Relaxed crystal structures

ZnWO4 (C2/m), relaxed in r2SCAN:
{"group": "C2/m", "cell": {"a": 10.338, "b": 9.317, "c": 7.065, "beta": 107.36}, "sites": [["W", "4g", 0, 0.2478, 0], ["W", "4i", 0.2678, 0, 0.4029], ["Zn", "4h", 0, 0.1825, 0.5], ["Zn", "4i", 0.7962, 0, 0.1422], ["O", "4i", 0.8589, 0, 0.4613], ["O", "4i", 0.1943, 0, 0.1409], ["O", "8j", 0.1423, 0.355, 0.1092], ["O", "8j", 0.4591, 0.3481, 0.1987], ["O", "8j", 0.3649, 0.1564, 0.469]]}

ZnWO4 (P2/c), relaxed in PBEsol:
{"group": "P2/c", "cell": {"a": 4.665, "b": 5.716, "c": 4.907, "beta": 90.58}, "sites": [["Zn", "2e", 0, 0.1779, 0.25], ["W", "2f", 0.5, 0.6814, 0.25], ["O", "4g", 0.2426, 0.1239, 0.597], ["O", "4g", 0.283, 0.3943, 0.0652]]}

ZnPt3O6 (Cmmm), relaxed in r2SCAN:
{"group": "Cmmm", "cell": {"a": 7.115, "b": 9.942, "c": 3.174}, "sites": [["Zn", "2a", 0, 0, 0], ["Pt", "2b", 0.5, 0, 0], ["Pt", "4f", 0.25, 0.25, 0.5], ["O", "4j", 0, 0.1493, 0.5], ["O", "8p", 0.211, 0.3723, 0]]}

Zn2V2O7 (C2/c), relaxed in r2SCANh:
{"group": "C2/c", "cell": {"a": 7.462, "b": 8.251, "c": 10.077, "beta": 111.68}, "sites": [["Zn", "8f", 0.177, 0.0744, 0.479], ["V", "8f", 0.2431, 0.2552, 0.7936], ["O", "4e", 0, 0.6878, 0.25], ["O", "8f", 0.1112, 0.0967, 0.105], ["O", "8f", 0.2165, 0.2698, 0.3615], ["O", "8f", 0.2176, 0.4155, 0.115]]}
